Relaxed crystal structures

Ba2BS6 (P21/c), relaxed in r2SCAN+rVV10:
{"group": "P2_1/c", "cell": {"a": 9.151, "b": 13.025, "c": 16.758, "beta": 115.18}, "sites": [["Ba", "4e", 0.0018, 0.2134, 0.2229], ["Ba", "4e", 0.1779, 0.0285, 0.6255], ["Ba", "4e", 0.3285, 0.5272, 0.6587], ["Ba", "4e", 0.4644, 0.2504, 0.5105], ["B", "4e", 0.2151, 0.0163, 0.4182], ["B", "4e", 0.4016, 0.2489, 0.7422], ["S", "4e", 0.0405, 0.5576, 0.7135], ["S", "4e", 0.0971, 0.0991, 0.9157], ["S", "4e", 0.1064, 0.1303, 0.4251], ["S", "4e", 0.1913, 0.6102, 0.9521], ["S", "4e", 0.2159, 0.64, 0.4791], ["S", "4e", 0.2564, 0.2172, 0.1326], ["S", "4e", 0.2929, 0.0023, 0.9592], ["S", "4e", 0.344, 0.62, 0.2975], ["S", "4e", 0.3499, 0.1621, 0.8101], ["S", "4e", 0.359, 0.0553, 0.3741], ["S", "4e", 0.3875, 0.7085, 0.2057], ["S", "4e", 0.4793, 0.5718, 0.8591]]}

Ba2XeO6 (P-3m1), relaxed in r2SCAN+rVV10:
{"group": "P-3m1", "cell": {"a": 5.681, "c": 4.703}, "sites": [["Xe", "1a", 0, 0, 0], ["Ba", "2d", "1/3", "2/3", 0.7146], ["O", "6i", 0.1568, 0.8432, 0.2169]]}

Ba2Sr(O2)3 (I4/mmm), relaxed in r2SCAN+rVV10:
{"group": "I4/mmm", "cell": {"a": 3.72, "c": 20.209}, "sites": [["Sr", "2a", 0, 0, 0], ["Ba", "4e", 0, 0, 0.3346], ["O", "4e", 0, 0, 0.1273], ["O", "4e", 0, 0, 0.2007], ["O", "4e", 0, 0, 0.4634]]}

Ba2ZnH6 (P-3m1), relaxed in r2SCAN+rVV10:
{"group": "P-3m1", "cell": {"a": 5.496, "c": 4.522}, "sites": [["Zn", "1a", 0, 0, 0], ["Ba", "2d", "1/3", "2/3", 0.7368], ["H", "6i", 0.1632, 0.8368, 0.2197]]}

Ba2MgH6 (P63mc), relaxed in r2SCAN+rVV10:
{"group": "P6_3mc", "cell": {"a": 5.7, "c": 9.015}, "sites": [["Mg", "2b", "1/3", "2/3", 0.25], ["Ba", "2b", "1/3", "2/3", 0.6424], ["Ba", "2a", 0, 0, 0.4008], ["H", "6c", 0.1599, 0.8401, 0.1498], ["H", "6c", 0.4899, 0.5101, 0.3826]]}

Ba2MgH6 (Fm-3m), relaxed in r2SCAN+rVV10:
{"group": "Fm-3m", "cell": {"a": 8.043}, "sites": [["Mg", "4a", 0, 0, 0], ["Ba", "8c", 0.25, 0.25, 0.25], ["H", "24e", 0.2385, 0, 0]]}

Ba2MgH6 (R-3m), relaxed in r2SCAN+rVV10:
{"group": "R-3m", "cell": {"a": 5.691, "c": 27.184}, "sites": [["Mg", "6c", 0, 0, 0.0771], ["Ba", "6c", 0, 0, 0.3732], ["Ba", "6c", 0, 0, 0.2072], ["H", "18h", 0.8267, 0.1733, 0.043], ["H", "18h", 0.1572, 0.8428, 0.1204]]}

Ba2MgH6 (P-3m1), relaxed in r2SCAN+rVV10:
{"group": "P-3m1", "cell": {"a": 5.688, "c": 18.367}, "sites": [["Mg", "2c", 0, 0, 0.1148], ["Mg", "2d", "1/3", "2/3", 0.3739], ["Ba", "2d", "1/3", "2/3", 0.9409], ["Ba", "2d", "1/3", "2/3", 0.1857], ["Ba", "2c", 0, 0, 0.3088], ["Ba", "2d", "1/3", "2/3", 0.5633], ["H", "6i", 0.1731, 0.8269, 0.0636], ["H", "6i", 0.843, 0.157, 0.1786], ["H", "6i", 0.4925, 0.5075, 0.3134], ["H", "6i", 0.1741, 0.8259, 0.4338]]}

Ba2CaH6 (Pnma), relaxed in r2SCAN+rVV10:
{"group": "Pnma", "cell": {"a": 6.399, "b": 11.906, "c": 7.425}, "sites": [["Ca", "4c", 0.2378, 0.25, 0.1216], ["Ba", "8d", 0.2397, 0.5868, 0.1054], ["H", "4c", 0.3712, 0.25, 0.407], ["H", "8d", 0.3398, 0.599, 0.4402], ["H", "4c", 0.9601, 0.25, 0.6571], ["H", "8d", 0.9815, 0.595, 0.695]]}
